Relaxed surfaces of SrNa5GeSb5P12O48 (P2/m)

Miller indices refer to the conventional cell with roughly a = 8.0 Å, b = 15.6 Å, c = 7.3 Å, beta = 92.2°. A slab's termination, or an adsorbate's site, needn't be the most stable one. Unless it was free, the lattice is the bulk crystal's, which may come from another functional.

A (011) slab (2 Ge, 10 Na, 96 O, 24 P, 10 Sb and 2 Sr atoms), relaxed in r2SCAN with the first 72 atoms held:
144
Lattice="7.9722 0 0 0.2741 17.2269 0 0 0 30.7408" pbc="T T F"
O 7.591 1.286 12.247
O 3.611 1.378 12.291
O 1.938 5.627 12.322
P 5.019 8.526 12.274
O 1.594 11.568 12.261
Sb 3.849 5.481 12.632
Sr 7.972 14.094 12.632
O 5.76 5.335 12.942
P 2.679 2.436 12.99
O 4.087 9.584 12.973
O 8.079 9.676 13.017
O 6.378 16.62 13.003
O 5.643 13.763 13.334
O 3.604 3.655 13.358
O 7.595 3.733 13.382
O 5.923 7.987 13.426
P 0.988 10.914 13.441
Sb 7.835 7.85 13.749
Na 3.986 16.324 13.683
P 6.673 4.795 14.087
O 1.775 7.687 14.06
O 2.017 1.873 14.174
O 8.037 11.927 14.182
O 4.113 11.994 14.151
O 1.594 15.988 14.345
O 7.595 6.015 14.457
O 3.604 6.082 14.503
O 1.944 10.331 14.519
P 5.059 13.183 14.564
Sb 3.849 10.172 14.844
Na 7.698 1.599 14.863
P 2.679 7.142 15.209
O 5.754 10.022 15.173
O 4.113 14.258 15.219
O 6.018 4.234 15.276
O 8.037 14.278 15.29
O 5.406 1.242 15.513
O 3.611 8.354 15.581
O 7.591 8.447 15.623
P 0.988 15.494 15.6
O 6.001 12.668 15.658
Na 3.712 3.914 15.954
Ge 7.835 12.528 15.954
P 6.71 9.561 16.309
O 1.697 12.388 16.251
O 8.079 16.608 16.286
O 4.087 16.701 16.328
O 2.017 6.586 16.396
O 1.405 3.594 16.633
O 7.633 10.778 16.619
P 4.744 0.687 16.7
O 3.585 10.797 16.69
O 1.944 15.033 16.736
Na 7.698 6.23 17.046
Sb 3.849 14.883 17.065
P 2.639 11.872 17.345
O 3.82 1.746 17.406
O 5.754 14.725 17.39
O 7.801 1.814 17.451
O 6.104 9.068 17.564
O 5.406 5.955 17.735
O 7.633 13.129 17.727
O 5.649 0.141 17.849
P 0.751 3.034 17.822
O 3.585 13.061 17.758
Na 3.712 8.732 18.226
Sb 7.835 17.205 18.16
O 7.801 4.096 18.527
P 6.71 14.142 18.468
O 1.775 17.069 18.483
O 3.82 4.174 18.551
O 2.056 11.292 18.575
O 1.715 2.1 7.72
O 0.542 12.666 8.262
O 0.117 0.254 8.499
O 5.991 12.686 8.556
O 7.264 14.88 8.588
P 1.043 1.501 8.855
O 5.462 4.556 8.861
P 7.316 13.27 8.94
Na 3.841 6.493 9.196
O 1.995 15.243 9.393
Ge 0.402 15.954 9.354
O 4.166 2.5 9.569
O 0.113 2.431 9.691
O 2 0.802 9.947
P 4.98 3.803 10.019
O 1.74 6.723 10.013
Na 1.822 12.05 10.035
O 3.654 13.622 10.291
O 4.155 16.11 10.395
Sb 3.852 0.815 10.467
O 7.514 13.236 10.475
P 3.024 14.938 10.58
O 5.775 0.601 10.688
Na 5.304 12.025 10.687
O 3.963 4.701 10.816
O 0.109 4.958 10.807
O 5.941 3.267 11.119
O 5.616 9.139 11.078
O 7.9 16.263 11.061
P 1.025 6.183 11.179
Sb 7.85 3.152 11.493
P 6.711 0.068 11.83
O 1.789 2.914 11.806
O 8.062 7.202 11.896
O 4.133 7.273 11.869
O 2.373 15.136 11.907
P 4.705 5.426 18.92
O 7.586 15.384 18.881
O 1.667 2.495 18.959
O 3.574 15.421 18.953
Sb 3.573 2.355 19.301
Sr 7.428 10.78 19.355
O 0.193 6.537 19.463
O 5.481 2.209 19.64
O 3.729 6.459 19.581
P 2.692 16.548 19.63
O 6.125 13.491 19.66
O 3.386 0.497 19.928
O 7.448 0.762 19.972
O 5.644 5 20.104
O 5.159 10.905 20.144
Na 3.953 13.075 20.192
Sb 7.581 4.784 20.342
O 3.646 8.977 20.465
O 1.49 4.546 20.734
O 7.582 8.702 20.687
P 6.457 1.735 20.751
P 0.227 7.358 20.822
O 2.016 16.023 20.833
O 3.361 2.982 21.123
P 4.157 10.309 21.128
O 7.255 3.027 21.15
O 1.661 7.444 21.382
O 3.001 11.282 21.352
Sb 3.609 7.119 21.502
O 7.437 6.264 21.703
O 6.009 0.999 21.942
P 2.402 3.977 21.882
Na 8.213 16.797 22.008
O 3.248 5.184 22.331
O 4.736 10.02 22.5
O 1.69 3.313 22.993

A (110) slab (2 Ge, 10 Na, 96 O, 24 P, 10 Sb and 2 Sr atoms), relaxed in r2SCAN with the first 56 atoms held:
144
Lattice="7.3514 0 0 -0.2973 17.5004 0 0 0 30.4028" pbc="T T F"
O 2.94 6.882 12.311
O 2.802 15.634 12.303
O 2.025 2.539 12.381
O 1.786 11.269 12.436
O 4.827 0.128 13.23
O 4.679 8.859 13.247
O 3.638 4.467 13.298
O 3.501 13.252 13.366
O 1.93 0.301 13.568
O 1.78 9.027 13.574
O 6.191 4.673 13.702
O 6.07 13.413 13.682
P 1.752 1.857 13.756
P 1.565 10.565 13.826
Sb 3.23 7.759 14.016
Sb 3.081 16.523 14.009
Na 6.757 16.469 14.036
Na 6.906 7.635 14.079
O 0.385 2.189 14.21
P 4.811 4.915 14.176
P 4.731 13.689 14.221
O 4.642 6.458 14.444
O 0.231 10.841 14.373
O 4.513 15.228 14.461
O 2.94 2.253 14.678
O 2.802 10.995 14.675
O 1.817 6.65 14.82
O 1.65 15.398 14.793
O 4.642 4.23 15.583
O 4.513 12.982 15.609
O 3.52 8.627 15.725
O 3.36 17.385 15.728
O 1.65 13.152 15.942
O 6.229 0.039 16.03
O 1.817 4.422 15.959
P 1.648 5.964 16.227
O 6.075 8.691 16.193
P 1.431 14.692 16.182
Na 6.906 3.245 16.324
Sb 3.23 3.121 16.387
Sb 3.081 11.857 16.394
Na 6.757 11.911 16.367
P 4.894 0.315 16.577
P 4.707 9.023 16.647
O 0.268 6.207 16.701
O 0.092 14.967 16.721
O 4.679 1.853 16.829
O 4.53 10.579 16.835
O 2.661 15.128 17.037
O 2.822 6.413 17.105
O 1.78 2.021 17.156
O 1.633 10.752 17.173
O 4.435 8.341 18.022
O 4.376 17.111 17.967
O 3.52 3.998 18.092
O 3.36 12.746 18.1
O 2.308 2.765 7.633
O 1.623 11.428 7.697
O 3.311 0.642 8.417
O 4.441 5.098 8.421
O 3.7 14.913 8.685
P 2.425 2.042 8.921
O 6.201 14.059 8.883
P 1.545 11.034 9.136
Sb 3.401 8.191 9.236
O 1.666 9.484 9.304
O 1.166 1.521 9.553
O 6.7 5.206 9.624
P 4.987 14.488 9.559
Sb 3.394 16.686 9.567
P 5.205 5.458 9.652
O 0.295 11.475 9.841
O 2.86 11.632 9.862
O 3.302 2.77 9.963
O 2.042 6.968 10.018
O 4.981 6.99 9.968
Na 7.177 7.953 10.023
Na -0.249 17.149 9.975
O 1.693 15.966 10.158
O 5.122 15.983 10.216
O 4.542 13.587 10.762
O 3.781 9.176 10.924
O 3.818 0.438 11.048
O 4.736 4.693 10.958
O 1.983 4.801 11.255
O 1.683 13.685 11.305
O 6.364 0.916 11.405
P 1.793 6.334 11.428
O 6.312 9.437 11.462
P 1.504 15.198 11.544
Ge 3.386 3.638 11.627
Sr 7.065 3.568 11.641
Sb 3.187 12.393 11.598
P 4.98 0.972 11.932
O 0.431 6.64 11.932
P 4.907 9.611 11.878
Na 6.882 12.145 11.888
O 4.637 11.15 12.118
O 0.192 15.58 12.077
O 4.677 2.44 12.242
O 1.783 8.439 18.161
O 5.971 12.8 18.326
O 1.525 17.23 18.284
P 1.552 1.269 18.524
O 6.029 4.239 18.471
P 1.48 9.908 18.471
Na 6.632 16.235 18.515
Ge 3.073 7.242 18.776
Sr 6.746 7.312 18.762
Sb 2.975 15.987 18.804
O 0.148 1.442 18.941
P 4.658 13.183 18.859
P 4.667 4.546 18.974
O 0.095 9.964 18.997
O 4.476 6.079 19.147
O 4.479 14.696 19.098
O 1.724 6.186 19.445
O 2.642 10.442 19.355
O 2.679 1.704 19.479
O 1.621 14.794 19.641
O 1.041 12.397 20.186
O 4.469 12.414 20.245
Na 6.634 2.927 20.38
O 1.479 3.89 20.435
O 4.418 3.912 20.385
O 3.157 8.11 20.439
Na 6.411 11.231 20.428
O 3.302 16.749 20.541
O 5.867 16.906 20.561
P 1.254 5.422 20.751
O 7.111 5.674 20.779
O 5.294 9.359 20.85
Sb 2.768 11.694 20.836
P 1.175 13.892 20.844
O 4.794 1.396 21.098
Sb 3.059 2.689 21.167
P 4.617 17.346 21.267
P 4.035 8.838 21.482
O -0.038 14.321 21.52
O 2.463 13.468 21.717
O 2.018 5.781 21.982
O 3.149 10.238 21.986
O 4.539 16.952 22.706
O 4.152 8.115 22.77

A (131) slab (3 Ge, 15 Na, 144 O, 36 P, 15 Sb and 3 Sr atoms), relaxed in r2SCAN with the first 78 atoms held:
216
Lattice="11.044 0 0 4.2301 22.2687 0 0 0 26.5423" pbc="T T F"
Sb 6.383 1.504 11.411
Ge 3.407 5.22 11.416
Sb 11.475 8.937 11.421
Sb 8.498 12.627 11.399
Sb 5.522 16.355 11.416
Sb 13.59 20.082 11.432
O 4.454 6.752 11.734
O 12.611 10.523 11.729
O 9.624 14.223 11.738
O 6.66 17.943 11.739
O 14.73 21.672 11.75
O 7.514 3.074 11.767
O 4.559 4.174 12.441
O 6.65 7.671 12.436
O 7.565 0.409 12.49
O 1.613 7.835 12.493
O 9.693 11.542 12.483
O 6.721 15.264 12.484
O 3.74 18.976 12.495
O 9.649 4.019 12.592
O 3.749 11.437 12.585
O 11.799 15.156 12.589
O 8.841 18.872 12.597
O 1.558 0.463 12.655
P 5.302 7.303 12.92
O 5.253 1.827 12.988
P 8.31 3.571 13.031
O 2.36 5.507 12.954
O 10.338 9.212 13.014
P 2.383 11.055 12.965
O 7.372 12.933 13.002
P 10.436 14.766 12.972
O 4.384 16.644 13.011
P 7.474 18.485 12.971
O 12.45 20.367 13.028
P 4.441 22.24 13.013
Na 8.929 6.945 13.177
Na 11.044 18.146 13.244
Sr 0.861 3.326 13.271
Na 5.953 10.775 13.298
Na 2.976 14.46 13.271
Na 8.068 21.976 13.365
P 4.457 3.081 13.511
P 1.512 6.681 13.529
O 4.547 8.554 13.514
O 12.612 12.277 13.532
O 9.624 15.988 13.54
O 6.658 19.709 13.529
O 10.406 1.145 13.588
O 7.514 4.825 13.555
P 9.522 10.436 13.571
P 6.561 14.155 13.57
P 3.57 17.866 13.578
P 11.695 21.618 13.622
O 3.117 2.633 13.95
O 11.208 6.189 13.887
O 8.156 10.049 13.945
O 2.213 9.945 14.048
O 5.197 13.764 13.953
O 13.247 17.484 13.957
O 4.34 21.086 14.049
O 8.208 2.479 14.101
O 5.201 6.243 14.053
O 10.276 13.657 14.058
O 7.304 17.379 14.059
O 10.347 21.25 14.107
O 5.253 3.578 14.776
O 2.267 7.249 14.793
O 10.337 10.978 14.804
O 7.372 14.698 14.804
O 4.386 18.397 14.813
O 12.543 22.169 14.808
Ge 9.36 1.432 15.126
Sb 6.383 5.148 15.132
Sb 3.407 8.839 15.11
Sb 11.475 12.566 15.126
Sb 8.498 16.294 15.143
Sb 5.522 19.984 15.121
Sb 3.543 1.743 7.727
Sb 11.175 5.598 7.887
O 9.863 10.698 7.897
O 11.862 21.893 7.941
O 4.671 3.317 8.041
O 1.647 6.843 8.076
O 6.369 14.348 8.101
O 14.264 18.08 8.199
O 4.933 14.443 8.453
O 8.683 15.197 8.548
O 12.916 18.58 8.528
O 4.635 0.415 8.647
O 1.422 4.074 8.64
O 10.006 7.284 8.576
O 5.672 18.625 8.595
O 3.786 7.801 8.922
O 9.767 0.421 8.992
O 7.044 9.63 8.977
O 6.803 4.242 9.057
O 11.871 11.551 9.113
P 10.441 11.087 9.218
O 5.662 11.7 9.189
P 7.425 14.884 9.218
P 12.571 22.262 9.203
O 2.379 1.921 9.318
P 5.419 3.818 9.342
P 2.426 7.366 9.321
Na 8.32 18.197 9.257
P 4.373 18.501 9.257
O 2.892 13.449 9.44
O 10.657 18.053 9.399
O 9.085 20.293 9.431
Na 11.718 14.157 9.487
O 10.321 5.227 9.717
O 12.453 16.302 9.701
P 12.091 17.744 9.681
Sr 6.039 7.353 9.757
Na 3.005 10.744 9.754
O 9.625 12.302 9.841
P 4.277 13.799 9.767
P 8.609 21.655 9.825
O 7.603 1.229 9.899
P 1.516 3.136 9.855
O 4.56 4.977 9.921
P 9.64 6.646 9.927
O 1.638 8.617 9.88
O 6.728 16.116 9.871
Na 0.802 0.092 9.958
Na 9.063 3.249 9.956
P 6.351 10.434 10.016
O 3.857 19.79 9.958
O 7.161 21.597 10.221
O 5.228 2.61 10.317
O 8.219 6.533 10.323
O 10.26 9.93 10.283
O 5.132 12.546 10.284
O 7.39 13.774 10.289
O 4.269 17.335 10.313
O 12.422 21.102 10.27
O 11.303 2.575 10.435
O 2.291 6.255 10.38
O 5.26 9.723 10.753
O 2.328 3.747 11.047
O 4.43 14.723 11.006
O 12.53 18.453 11.048
O 10.403 7.318 11.13
O 7.301 11.104 11.078
O 9.451 22.223 11.051
O 6.659 21.556 15.444
O 10.412 2.931 15.491
O 4.573 10.386 15.495
O 12.53 14.177 15.53
O 9.631 17.872 15.486
O 7.546 6.673 15.601
O 1.487 4.064 16.037
O 4.521 0.352 16.196
O 10.491 0.442 16.17
O 4.569 7.745 16.239
O 9.724 15.249 16.233
O 7.537 4.068 16.263
O 12.66 11.528 16.264
O 6.665 18.958 16.29
O 6.852 11.008 16.375
Na 3.679 3.309 16.481
O 9.695 7.612 16.499
O 11.558 19.102 16.466
P 3.129 0.062 16.61
O 8.185 1.68 16.607
P 11.262 3.568 16.629
Na 11.89 6.816 16.59
O 2.185 9.119 16.625
O 10.148 12.813 16.601
O 5.169 5.389 16.692
Na 9.021 10.48 16.689
P 5.393 10.985 16.718
O 7.278 16.562 16.661
O 4.302 20.342 16.661
Sr 10.928 21.654 16.717
O 2.307 1.42 16.788
Na 13.792 18.165 16.769
P 10.211 18.549 16.787
P 8.321 7.223 16.853
P 12.955 14.832 16.925
O 12.611 16.276 16.929
O 10.413 4.831 17.121
O 4.906 12.343 17.099
Na 5.653 14.48 17.107
P 7.37 2.844 17.222
O 3.338 14.503 17.218
O 9.273 19.751 17.234
P 14.566 21.588 17.216
P 4.341 6.598 17.267
P 12.521 10.368 17.331
P 9.618 14.108 17.297
P 6.443 17.749 17.278
O 7.492 8.451 17.363
O 5.04 17.338 17.481
O 5.997 2.446 17.577
O 2.958 6.21 17.581
O 11.09 9.991 17.587
O 13.194 21.21 17.619
O 11.313 2.704 17.915
O 5.111 9.952 17.907
O 8.187 6.2 18.047
O 8.321 13.962 17.959
O 12.108 13.984 18.047
O 9.991 17.634 18.019
O 7.082 21.723 18.001
O 10.768 14.504 18.372
O 8.186 3.315 18.502
O 5.138 7.082 18.538
O 4.319 22.106 18.465
Sb 1.561 1.117 18.641
O 2.224 10.717 18.579
O 7.178 18.168 18.573
Sb 9.397 4.809 18.804
Sb 6.21 8.7 18.873
Ge 8.839 18.894 18.973

A (30-1) slab (5 Ge, 25 Na, 240 O, 60 P, 25 Sb and 5 Sr atoms), relaxed in r2SCAN with the first 165 atoms held:
360
Lattice="15.582 0 0 0 23.1697 0 0 0 29.5243" pbc="T T F"
P 7.791 18.547 11.932
O 5.186 20.642 12.04
O 10.396 20.642 12.04
O 3.832 14.11 12.182
O 6.53 14.095 12.19
O 9.052 14.095 12.19
O 11.75 14.11 12.182
O 1.251 3.428 12.278
O 3.934 3.384 12.265
O 6.449 3.392 12.27
O 9.133 3.392 12.27
O 11.648 3.384 12.265
O 14.331 3.428 12.278
O 1.299 14.034 12.25
O 14.282 14.034 12.25
O 2.6 20.016 12.421
O 7.791 20.033 12.41
O 12.982 20.016 12.421
P 0 22.037 12.496
P 5.19 22.13 12.509
P 10.392 22.13 12.509
O 7.791 8.132 12.755
O 2.443 8.166 12.834
O 13.139 8.166 12.834
Na 2.465 1.23 12.858
Na 7.791 1.23 12.858
Na 13.117 1.23 12.858
Ge 0 12.815 12.858
Sb 5.171 12.815 12.858
Sb 10.411 12.815 12.858
O 2.443 17.464 12.881
O 13.139 17.464 12.881
O 7.791 17.498 12.96
P 5.19 3.5 13.207
P 10.392 3.5 13.207
P 0 3.593 13.22
O 2.6 5.613 13.294
O 7.791 5.597 13.306
O 12.982 5.613 13.294
O 1.251 22.202 13.438
O 6.449 22.238 13.446
O 9.133 22.238 13.446
O 14.331 22.202 13.438
O 3.832 11.52 13.534
O 6.53 11.535 13.525
O 9.052 11.535 13.525
O 11.75 11.52 13.534
O 1.299 11.596 13.465
O 14.282 11.596 13.465
O 3.934 22.246 13.451
O 11.648 22.246 13.451
O 0 5.034 13.742
O 5.186 4.988 13.675
O 10.396 4.988 13.675
P 2.532 7.072 13.826
P 7.791 7.083 13.784
P 13.05 7.072 13.826
O 0 16.247 14.049
O 5.186 16.27 14.002
O 10.396 16.27 14.002
Sr 0 9.363 14.122
Na 5.231 9.363 14.122
Na 10.351 9.363 14.122
Sb 2.604 20.948 14.122
Sb 7.791 20.948 14.122
Sb 12.978 20.948 14.122
O 0 2.48 14.194
O 5.186 2.457 14.241
O 10.396 2.457 14.241
P 2.532 11.654 14.418
P 13.05 11.654 14.418
P 7.791 11.644 14.46
O 0 13.693 14.502
O 5.186 13.739 14.568
O 10.396 13.739 14.568
O 3.832 7.207 14.709
O 6.53 7.192 14.718
O 9.052 7.192 14.718
O 11.75 7.207 14.709
O 1.299 7.131 14.778
O 14.282 7.131 14.778
O 1.251 19.694 14.806
O 3.934 19.65 14.793
O 6.449 19.658 14.797
O 9.133 19.658 14.797
O 11.648 19.65 14.793
O 14.331 19.694 14.806
O 2.6 13.113 14.949
O 7.791 13.129 14.937
O 12.982 13.113 14.949
P 0 15.134 15.024
P 5.19 15.227 15.036
P 10.392 15.227 15.036
O 7.791 1.228 15.283
O 2.443 1.263 15.362
O 13.139 1.263 15.362
Ge 0 5.912 15.385
Sb 5.171 5.912 15.385
Sb 10.411 5.912 15.385
O 2.443 10.561 15.409
O 13.139 10.561 15.409
Na 2.465 17.497 15.385
Na 7.791 17.497 15.385
Na 13.117 17.497 15.385
O 7.791 10.595 15.488
P 5.19 19.766 15.735
P 10.392 19.766 15.735
P 0 19.859 15.747
O 2.6 21.88 15.822
O 7.791 21.864 15.833
O 12.982 21.88 15.822
O 1.299 4.693 15.993
O 14.282 4.693 15.993
O 1.251 15.299 15.965
O 3.934 15.343 15.978
O 6.449 15.335 15.974
O 9.133 15.335 15.974
O 11.648 15.343 15.978
O 14.331 15.299 15.965
O 3.832 4.617 16.062
O 6.53 4.632 16.053
O 9.052 4.632 16.053
O 11.75 4.617 16.062
O 5.186 21.255 16.203
O 10.396 21.255 16.203
P 7.791 0.179 16.311
O 0 21.3 16.269
P 2.532 0.169 16.353
P 13.05 0.169 16.353
O 5.186 9.366 16.53
O 10.396 9.366 16.53
Sr 0 2.46 16.649
Na 5.231 2.46 16.649
Na 10.351 2.46 16.649
O 0 9.344 16.577
Sb 2.604 14.045 16.649
Sb 7.791 14.045 16.649
Sb 12.978 14.045 16.649
O 0 18.746 16.721
O 5.186 18.723 16.769
O 10.396 18.723 16.769
P 2.532 4.751 16.945
P 13.05 4.751 16.945
P 7.791 4.741 16.987
O 0 6.79 17.029
O 5.186 6.835 17.096
O 10.396 6.835 17.096
O 3.832 0.303 17.237
O 6.53 0.288 17.246
O 9.052 0.288 17.246
O 11.75 0.303 17.237
O 1.299 0.227 17.305
O 14.282 0.227 17.305
O 3.934 12.747 17.32
O 11.648 12.747 17.32
O 1.251 12.791 17.333
O 6.449 12.755 17.325
O 9.133 12.755 17.325
O 14.331 12.791 17.333
O 2.6 6.21 17.476
O 7.791 6.226 17.465
O 12.982 6.21 17.476
P 0 8.231 17.551
P 5.19 8.324 17.564
P 10.392 8.324 17.564
O 8.13 21.61 7.632
O 14.019 2.842 7.81
Sb 10.296 3.465 7.814
Ge 0.101 3.666 7.766
O 2.591 19.441 7.945
O 13.328 22.019 7.929
O 13.069 19.422 7.996
O 2.329 22.083 8.031
O 3.465 2.009 8.292
O 8.959 2.172 8.392
O 11.7 2.189 8.457
O 0.969 2.281 8.625
O 9.14 19.415 8.624
P 2.473 20.724 8.647
O 6.472 1.816 8.709
P 13.083 20.736 8.672
P 8.161 20.679 8.76
O 5.192 5.18 8.855
O 10.379 6.855 8.92
Sb 2.7 11.611 8.966
Sr 15.557 23.011 8.984
Na 4.764 0.344 9.076
P 13.128 2.486 9.05
Sb 12.884 11.501 9.069
O 6.612 20.309 9.12
O 15.514 4.723 9.228
O 15.463 7.311 9.25
P 2.433 2.289 9.315
Na 9.89 0.128 9.366
P 7.708 2.21 9.429
O 14.675 10.673 9.356
O 10.357 4.355 9.543
O 9.833 10.11 9.482
O 4.192 10.474 9.463
O 11.662 20.954 9.474
O 5.095 7.567 9.561
O 3.869 20.926 9.572
O 1.215 20.742 9.674
O 13.647 1.347 9.84
O 2.575 3.77 9.845
O 12.992 3.821 9.837
O 14.233 20.802 9.807
O 7.692 3.732 9.859
O 1.488 10.361 9.939
P 10.378 5.861 9.995
P 5.195 6.128 10.006
P 15.573 6.055 10.011
O 6.66 10.196 10.082
O 8.834 21.237 10.076
O 7.793 13.137 10.156
Sb 10.3 19.806 10.282
O 2.301 1.273 10.42
O 12.188 10.244 10.391
O 13.044 12.921 10.386
Sb 5.18 19.737 10.354
Na 8.223 8.611 10.508
O 2.616 12.83 10.472
O 2.379 15.39 10.527
Ge 15.537 19.759 10.531
O 8.089 1.287 10.551
Na 13.543 8.26 10.636
P 5.307 10.453 10.632
P 0.073 10.606 10.594
O 13.196 15.458 10.589
Na 3.047 8.309 10.668
P 10.597 10.318 10.745
O 7.787 15.602 10.72
O 1.286 6.007 10.888
O 6.446 5.973 10.947
O 9.136 5.973 10.944
O 11.648 5.969 10.922
O 14.289 18.449 10.927
O 1.262 18.463 10.937
O 11.71 18.462 10.946
O 3.963 5.948 10.996
O 14.356 5.967 11.014
O 3.834 18.398 10.963
O 6.485 18.395 11.034
O 5.159 11.936 11.143
O 9.073 18.423 11.051
O 10.431 11.846 11.162
O 0.038 12.023 11.182
P 7.792 14.178 11.222
P 2.532 14.142 11.309
P 13.054 14.171 11.308
O 5.192 23.131 11.434
O 15.566 23.056 11.434
O 10.472 0.036 11.512
O 15.349 9.509 11.542
Sb 2.607 4.679 11.556
Sb 7.774 4.679 11.565
Sb 12.978 4.687 11.584
Sr 15.558 16.269 11.649
O 4.838 9.473 11.682
Na 5.609 16.289 11.829
Na 10.026 16.328 11.804
O 10.34 9.356 11.851
P 2.527 18.546 11.875
P 13 18.547 11.866
O 0.013 20.548 12.113
Na 7.873 10.543 17.74
Na 2.379 10.586 17.708
Na 13.019 10.606 17.699
O 2.444 17.484 17.686
O 12.979 17.35 17.779
O 7.422 17.43 17.805
Ge 0.014 22.128 17.91
Sb 10.429 22.182 17.948
O 7.771 3.648 17.966
O 2.415 3.679 17.958
O 13.156 3.683 17.962
Sb 5.165 22.205 17.952
P 10.391 12.625 18.274
P 15.579 12.682 18.298
P 5.194 12.755 18.268
O 9.108 8.462 18.439
O 12.951 14.9 18.378
O 2.61 15.002 18.352
O 7.861 14.961 18.358
O 1.27 8.426 18.494
O 6.465 8.412 18.518
O 14.322 8.397 18.521
O 3.888 8.483 18.482
O 11.695 8.494 18.462
O 11.8 20.894 18.521
O 14.317 20.927 18.481
O 1.353 20.969 18.458
O 6.576 20.962 18.536
O 3.869 20.892 18.616
O 9.095 20.9 18.638
O 10.386 11.201 18.78
O 0.005 11.261 18.808
P 2.655 16.518 18.807
P 7.895 16.45 18.85
O 5.345 2.5 18.867
O 5.231 14.174 18.913
P 13.067 16.361 18.927
Na 5.672 18.671 18.945
O 10.162 2.43 18.973
Na 10.874 18.437 19.01
Sb 2.61 7.115 19.135
O 0.004 2.267 19.23
Sb 7.887 7.098 19.203
Sb 12.931 7.129 19.154
O 5.191 11.588 19.155
Sr 0.193 18.557 19.204
O 9.247 16.867 19.344
O 9.323 5.645 19.449
O 10.388 13.612 19.396
O 0.004 13.705 19.384
O 4.154 16.691 19.371
P 13.09 20.783 19.439
P 2.538 20.949 19.497
P 7.804 20.997 19.525
O 5.168 0.044 19.635
O 15.554 22.913 19.608
O 10.517 23.139 19.642
O 14.35 16.508 19.741
O 1.231 5.983 19.887
O 1.688 16.69 19.946
O 13.156 19.34 19.91
P 5.194 1.575 20.039
O 14.186 5.92 19.958
O 3.964 6.047 20.003
O 6.52 5.977 20.012
O 6.818 16.412 20.029
O 12 16.556 19.998
P 10.539 1.484 20.082
Na 8.249 3.548 20.126
O 7.837 22.463 20.07
P 0.034 1.127 20.175
O 2.398 19.62 20.204
Na 13.563 3.422 20.42
Na 2.256 3.516 20.44
O 11.516 6.595 20.404
Sb 5.185 15.385 20.44
O 2.571 22.134 20.408
O 7.681 19.902 20.493
O 13.065 21.748 20.579
O 11.832 1.854 20.734
P 9.974 6.215 20.77
O 6.546 1.677 20.904
O 3.991 1.944 20.85
P 15.542 5.982 20.933
O 9.003 7.486 20.878
P 5.263 6.326 20.979
O 9.322 1.53 21.142
O 15.568 4.566 21.403
O 5.285 7.762 21.352
O 0.884 1.306 21.498
O 14.859 1.321 21.552
Sb 7.814 0.379 21.691
O 15.524 7.219 21.711
O 10.007 5.298 21.908
O 5.2 5.249 21.998
